Relaxed structures: amorphous Si65Sc29Y6 oxynitride with 6% N

A learned potential made each cell by melting and quenching, and set its density. DFT then relaxed only the atoms.

A cell of the glass (N3O50Sc9Si19Y2), relaxed in r2SCAN:
83
Lattice="10.4405 0 0 0 10.4405 0 0 0 10.4405" pbc="T T T"
O 9.746 5.858 0.119
Si 6.674 4.475 0.318
O 8.667 8.176 0.348
Si 8.439 6.621 0.662
Si 2.573 1.255 0.93
Si 3.833 8.957 0.943
O 5.24 4.442 1.038
O 3.348 7.361 0.996
O 3.947 2.143 1.069
O 7.818 3.85 1.19
O 7.637 10.397 1.176
Y 1.266 6.103 1.429
O 5.363 9.1 1.394
O 2.961 10.163 1.508
Si 4.113 3.583 1.858
O 1.534 1.913 2.01
N 2.655 4.393 1.961
Si 6.535 9.86 2.228
O 8.214 6.42 2.288
O 0.183 4.382 2.436
O 0.97 7.833 2.596
Si 1.472 3.42 2.716
O 9.349 2.064 2.941
O 5.964 0.752 2.973
Sc 8.742 3.905 2.964
O 7.184 8.747 3.243
O 4.57 3.272 3.426
O 9.892 9.867 3.399
Si 7.874 7.305 3.662
Si 0.209 8.482 3.811
Si 9.395 0.863 3.963
O 7.043 3.232 4.092
Si 6.626 1.662 4.161
O 1.659 3.109 4.335
O 4.015 8.887 4.375
O 6.667 6.564 4.482
N 9.415 7.427 4.462
O 7.884 0.749 4.609
Sc 3.414 2.31 4.872
Sc 5.638 4.612 5.019
O 9.458 4.68 5.019
O 1.27 8.953 5.067
O 10.296 1.184 5.267
O 1.297 6.095 5.279
O 5.521 1.608 5.419
Si 2.876 9.374 5.409
Si 10.098 6.136 5.456
Sc 5.323 8.016 5.639
O 2.729 0.519 5.794
O 3.893 3.881 5.91
O 4.723 6.225 6.219
Y 0.037 3.105 6.354
Sc 2.719 5.416 6.46
Sc 0.096 10.118 6.581
O 6.332 9.96 6.691
O 6.682 4.468 6.78
O 3.469 8.717 6.802
O 8.871 9.239 6.936
Si 5.896 1.089 6.955
O 9.828 6.436 7.043
O 6.698 7.658 7.424
O 7.18 1.959 7.468
O 1.36 4.429 7.542
Si 7.443 9.101 7.585
O 4.648 1.14 7.912
O 0.046 1.379 7.858
Si 7.454 3.513 7.869
O 9.008 3.877 8.002
Sc 5.866 5.959 7.986
O 1.168 9.661 8.22
Sc 3.163 10.315 8.226
Sc 0.018 5.502 8.586
O 4.18 6.257 8.929
Si 0.608 0.518 9.136
O 7.418 9.68 9.098
O 6.546 3.96 9.186
O 1.677 6.653 9.58
Si 3.181 7.178 9.748
O 3.666 8.828 9.676
N 2.048 1.037 9.796
O 9.803 0.047 10.087
O 7.06 6.074 10.372
Si 8.422 9.719 10.381

A cell of the glass (N3O47Sc8Si19Y), relaxed in r2SCAN:
78
Lattice="10.2242 0 0 0 10.2242 0 0 0 10.2242" pbc="T T T"
O 9.597 1.414 0.22
Sc 6.305 2.667 0.19
O 7.286 4.316 0.217
Si 7.449 5.931 0.345
O 5.994 6.679 0.375
O 1.377 5.782 0.475
Si 2.151 7.131 0.975
Si 1.092 4.214 1.079
Si 3.099 1.986 1.235
O 3.66 6.835 1.334
O 7.27 1.388 1.434
Si 8.819 0.883 1.524
O 4.756 2.095 1.483
O 9.06 9.518 1.504
N 2.563 3.561 1.557
O 8.053 6.379 1.806
Si 5.198 6.813 1.812
O 2.362 0.789 2.011
O 1.327 7.714 2.223
O 0.031 4.074 2.319
O 5.375 5.397 2.635
Sc 7.901 8.337 2.666
O 9.528 1.522 2.821
N 5.78 8.061 2.769
Sc 6.102 1.583 3.166
Sc 3.594 4.323 3.213
Si 9.439 3.058 3.315
O 7.892 3.507 3.328
Sc 7.239 5.397 3.645
O 2.515 5.895 3.758
Si 1.909 7.402 3.784
O 7.052 9.989 3.779
O 4.665 0.314 3.882
Sc 2.595 0.364 3.949
Si 5.597 9.179 4.031
O 5.329 3.198 4.053
O 2.902 8.609 4.089
O 8.215 7.261 4.338
O 2.76 2.657 4.399
O 10.007 2.906 4.845
O 0.605 7.583 4.763
O 9.601 5.335 5.098
Si 9.466 6.944 5.307
O 1.3 0.371 5.485
Si 5.663 3.744 5.549
O 6.567 5.04 5.471
O 5.471 8.6 5.559
Si 2.834 3.141 5.921
Si 0.015 4.094 5.89
O 4.184 4.022 6.181
O 1.623 4.239 6.233
O 6.347 2.482 6.347
O 9.19 7.2 6.866
Si 1.539 0.67 7.004
N 2.787 1.884 7.114
Si 5.58 8.787 7.156
O 9.731 4.03 7.418
O 5.754 0.155 7.472
Si 6.163 1.671 7.717
O 1.978 6.781 7.839
O 6.858 8.039 7.764
O 4.236 8.28 7.942
O 1.942 9.536 7.895
O 0.315 1.169 7.976
Si 8.376 7.668 8.201
Si 2.672 8.122 8.303
Sc 1.326 5.011 8.413
Si 3.333 2.504 8.613
O 7.399 1.928 8.73
O 5.001 2.376 8.688
Sc 9.378 2.577 8.807
O 2.957 4.04 8.76
O 9.196 8.851 8.871
O 8.299 6.428 9.27
Y 0.492 9.88 9.789
O 2.825 1.578 9.856
O 0.415 3.757 9.884
O 2.207 8.222 9.951

A cell of the glass (N3O50Sc9Si19Y2), relaxed in r2SCAN:
83
Lattice="10.4405 0 0 0 10.4405 0 0 0 10.4405" pbc="T T T"
O 7.062 7.704 0.027
Y 9.365 8.801 0.291
O 3.885 1.132 0.486
O 7.876 2.141 0.636
O 7.709 5.146 0.671
O 3.266 5.262 0.672
O 5.403 9.442 1.022
Si 4.863 5.234 1.077
Sc 1.263 5.527 1.051
Si 9.367 1.699 1.176
O 9.6 0.157 1.449
Si 4.16 10.365 1.531
O 5.386 3.84 1.639
O 2.752 9.56 1.648
Sc 7.303 3.643 2.04
O 5.281 6.469 1.975
O 0.794 7.795 2.004
O 8.589 7.644 2.155
Sc 6.434 7.961 2.209
O 9.564 2.772 2.394
O 10.381 5.511 2.646
Si 9.921 7.063 2.825
Si 1.915 8.763 2.764
O 4.565 0.511 2.957
O 6.734 2.094 3.521
O 2.882 7.763 3.544
O 1.028 9.711 3.715
O 5.488 8.338 3.875
Si 5.301 1.472 3.998
Sc 10.041 3.839 3.999
O 7.966 4.659 4.005
O 1.589 3.702 4.214
O 10.01 7.577 4.336
O 4.063 2.43 4.513
Si 4.181 7.696 4.542
Si 10.281 9.159 4.699
O 8.973 10.078 4.668
O 4.307 6.087 4.828
Si 2.644 2.947 5.144
Sc 7.93 1.206 5.209
O 5.823 0.783 5.384
O 9.796 2.297 5.408
Si 7.406 5.072 5.499
O 7.215 6.703 5.839
O 1.879 1.677 5.885
O 3.751 8.397 5.942
N 6.002 4.292 6.045
Si 4.537 5.13 6.094
O 0.508 9.026 6.165
O 3.322 3.974 6.277
O 8.779 4.714 6.378
Si 0.38 1.773 6.565
Y 5.428 2.294 6.938
O 7.545 1.881 7.103
O 8.517 8.641 7.138
Si 7.376 7.475 7.273
O 10.025 0.557 7.381
O 4.279 5.941 7.497
Si 10.004 9.318 7.451
O 0.725 2.797 7.778
O 0.057 6.039 7.795
Sc 3.899 8.063 7.766
Si 9.084 5.235 7.886
O 6.021 8.193 7.868
N 7.8 6.218 8.433
O 3.825 2.484 8.615
O 2.355 6.832 8.838
N 0.228 8.678 8.83
O 4.11 9.998 8.806
O 9.225 3.958 8.911
Si 0.728 7.084 8.886
Sc 7.963 1.556 9.037
Sc 3.304 4.929 9.009
O 5.937 1.181 9.126
Si 0.237 3.255 9.236
Si 4.289 1.12 9.365
Sc 6.209 9.431 9.526
O 8.071 10.095 9.481
O 1.369 4.215 9.857
O 5.443 5.545 9.941
Si 7.063 6.108 10.008
O 10.268 2.039 10.224
O 0.133 6.591 10.338

A cell of the glass (N3O50Sc9Si19Y2), relaxed in r2SCAN:
83
Lattice="10.4405 0 0 0 10.4405 0 0 0 10.4405" pbc="T T T"
Y 8.048 4.515 0.027
O 9.083 0.383 0.068
O 2.628 6.697 0.057
O 6.908 6.805 0.157
O 7.116 2.022 0.735
O 1.414 4.342 0.667
O 0.467 9.355 1.42
O 4.377 2.34 1.491
O 8.913 6.133 1.482
O 4.459 5.899 1.692
Si 7.555 7.071 1.658
Si 5.931 2.485 1.785
Sc 2.973 7.414 1.913
Y 2.358 3.059 1.986
O 6.447 4.035 1.991
N 8.087 8.535 2.288
O 1.43 1.23 2.357
Sc 10.059 7.581 2.446
N 3.091 9.443 2.381
Si 1.55 10.098 2.528
Si 5.573 5.259 2.689
O 1.382 6.746 2.76
O 6.652 6.422 2.865
O 6.079 1.613 3.161
Sc 4.289 0.17 3.53
Si 7.388 9.166 3.67
O 2.369 4.311 3.801
O 5.752 9.295 3.751
O 4.965 4.627 4.021
O 0.963 9.625 4.026
O 8.008 0.199 4.098
O 9.919 4.262 4.284
O 9.732 7.066 4.348
Si 6.999 1.411 4.543
Sc 0.891 5.645 4.559
Si 3.643 4.004 4.763
O 3.777 2.411 4.942
O 7.686 2.832 4.86
O 7.512 8.225 5.073
Si 8.725 4.043 5.333
Si 1.887 9.151 5.31
O 3.356 9.91 5.268
O 1.793 7.538 5.446
Si 8.605 7.048 5.51
O 5.942 0.786 5.605
O 7.976 5.534 5.553
O 4.775 7.271 5.833
Sc 5.599 9.001 6.017
O 3.389 4.94 6.072
O 0.33 5.552 6.61
Sc 4.117 1.371 6.739
Si 4.029 6.266 6.815
O 1.183 9.504 6.81
N 9.231 3.581 6.893
O 9.195 7.606 6.931
Sc 1.065 7.275 7.387
O 10.083 1.05 7.638
O 2.312 1.339 7.564
O 4.752 10.059 7.71
O 4.874 2.834 7.799
O 2.961 6.963 7.784
Si 1.107 0.373 7.851
O 5.12 5.606 7.896
O 6.59 8.433 7.921
Si 9.256 2.374 8.04
Si 10.03 4.774 7.958
O 7.854 1.857 8.711
Si 4.861 4.133 8.664
O 8.743 5.594 8.686
Sc 8.223 7.517 8.694
O 0.866 5.567 8.867
Si 5.572 9.313 8.885
O 9.886 3.418 9.177
O 3.425 4.538 9.419
O 1.032 10.222 9.388
O 5.959 4.359 9.823
O 9.672 8.347 9.75
O 6.519 10.28 9.816
O 4.742 8.366 9.868
Si 7.637 0.954 10.044
Si 2.027 5.267 9.976
Sc 4.788 6.442 10.035
Si 10.266 9.708 10.353

A cell of the glass (N3O47Sc8Si19Y), relaxed in r2SCAN:
78
Lattice="10.2242 0 0 0 10.2242 0 0 0 10.2242" pbc="T T T"
Si 4.545 5.298 0.216
O 0.766 5.092 0.376
Sc 9.421 1.345 0.699
O 3.121 5.812 0.81
Sc 3.303 8.905 0.765
O 9.002 3.474 0.9
Sc 2.455 1.774 1.021
O 6.897 0.109 1.086
O 7.067 7.72 1.16
O 6.622 2.841 1.294
O 5.641 5.291 1.394
O 1.514 8.54 1.378
Si 1.915 5.001 1.522
O 9.203 9.358 1.568
O 0.792 0.792 1.772
O 2.35 3.51 1.874
Si 7.607 9.097 1.855
Si 7.894 3.427 2.104
O 3.563 0.43 2.18
Si 0.523 9.458 2.196
O 4.125 7.935 2.316
O 1.258 5.675 2.827
O 8.472 2.123 2.962
O 7.851 4.7 3.057
Sc 6.076 5.85 3.182
O 7.363 9.239 3.422
Si 3.75 0.648 3.804
O 0.495 9.273 3.78
Si 3.77 7.859 3.882
O 5.031 1.626 4.138
O 2.444 1.403 4.357
O 5.58 4.263 4.414
Si 1.485 5.975 4.401
O 2.327 7.351 4.441
O 4.702 6.64 4.47
O 7.384 6.931 4.5
Si 8.671 2.196 4.615
N 4.08 9.373 4.628
Si 7.515 8.497 4.877
O 9.574 3.474 5.003
O 9.649 1.009 5.129
Si 5.654 2.779 5.068
O 2.352 4.723 5.086
Sc 8.61 5.336 5.086
O 0.103 6.164 5.161
O 7.214 2.315 5.31
Si -0.001 9.673 5.275
Y 1.435 2.668 5.616
O 8.94 8.751 5.578
Sc 4.185 5.177 5.849
O 6.48 9.247 5.864
Si 4.885 9.299 6.151
O 4.794 3.114 6.434
O 1.071 9.685 6.442
O 7.687 5.178 6.825
O 4.624 7.896 6.935
O 4.33 0.243 7.136
O 2.265 1.952 7.457
O 3.461 5.776 7.597
Sc 2.387 10.077 7.88
Sc 4.069 2.159 8.15
Si 3.954 7.168 8.239
Si 7.962 5.041 8.38
O 9.474 4.452 8.635
O 2.947 8.276 8.897
O 7.055 3.911 9.109
O 6.549 8.97 9.14
O 7.765 6.476 9.164
O 8.454 0.706 9.345
O 5.936 1.501 9.323
N 5.072 6.728 9.511
Si 6.961 0.239 9.663
O 3.049 0.609 9.698
N 4.477 3.672 9.781
Si 6.611 7.431 9.788
O 0.637 2.447 9.945
Si 6.027 3.06 10.01
Si 10.152 3.904 9.983

A cell of the glass (N4O47Sc8Si19Y2), relaxed in r2SCAN:
80
Lattice="10.3245 0 0 0 10.3245 0 0 0 10.3245" pbc="T T T"
O 5.352 2.964 0.054
Sc 5.553 8.38 0.075
O 8.085 3.905 0.754
O 10.037 10.02 0.75
O 7.099 7.666 0.946
O 4.039 5 0.973
Sc 1.118 6.801 1.005
O 1.52 1.526 1.111
O 5.035 10.19 1.075
O 1.239 4.434 1.187
O 2.137 8.479 1.51
O 9.656 6.842 1.689
Si 2.729 4.576 1.799
Y 9.786 3.182 1.859
Y 5.976 3.754 1.866
Si 8.2 7.401 2.077
Si 9.568 10.053 2.332
O 3.204 3.144 2.48
O 8.927 1.209 2.553
Si 2.241 1.804 2.606
Si 4.914 0.238 2.682
O 2.373 5.953 2.684
O 8.509 8.904 2.709
O 5.833 1.609 2.941
Si 2.145 9.282 2.873
N 3.151 0.4 2.988
O 7.547 6.259 3.083
O 0.634 9.85 3.236
O 8.058 3.624 3.395
O 1.039 2.234 3.61
O 5.306 9.364 3.666
O 2.547 8.205 4.107
Sc 7.577 1.653 4.2
Si 7.526 5.024 4.16
Si 2.196 6.552 4.207
O 5.972 4.685 4.437
O 0.624 6.417 4.585
O 9.072 0.331 5.086
O 3.213 5.783 5.093
O 8.589 5.384 5.333
Sc 0.705 1.175 5.416
Sc 4.239 9.1 5.377
O 9.002 7.958 5.478
Si 9.716 6.516 5.645
O 7.377 2.499 5.915
O 3.641 2.686 5.895
Sc 4.457 4.485 5.953
Si 9.023 9.423 6.147
N 5.157 0.344 6.35
N 2.424 0.265 6.362
O 4.773 7.724 6.652
Si 3.771 1.321 6.763
O 10.318 2.154 6.912
O 0.132 9.529 6.944
O 10.287 6.343 7.125
O 7.704 9.59 7.056
Si 7.028 2.907 7.429
Si 6.331 0.002 7.497
O 5.729 3.873 7.526
O 2.447 8.184 7.624
Si 1.673 9.613 7.558
O 3.67 5.543 7.667
Si 3.776 7.184 7.814
O 6.68 1.473 8.227
Si 9.936 2.913 8.263
N 8.326 3.548 8.337
O 3.757 1.585 8.375
O 0.628 4.161 8.476
Si 0.217 5.732 8.602
O 5.806 9.638 8.885
O 1.484 10.229 9.089
Sc 4.765 4.783 9.27
O 4.359 7.216 9.342
O 1.295 6.559 9.426
O 9.149 5.791 9.452
O 10.127 1.939 9.622
Si 7.983 4.677 9.623
Sc 5.088 1.189 9.707
O 6.546 5.379 9.678
Si 0.685 0.705 10.239
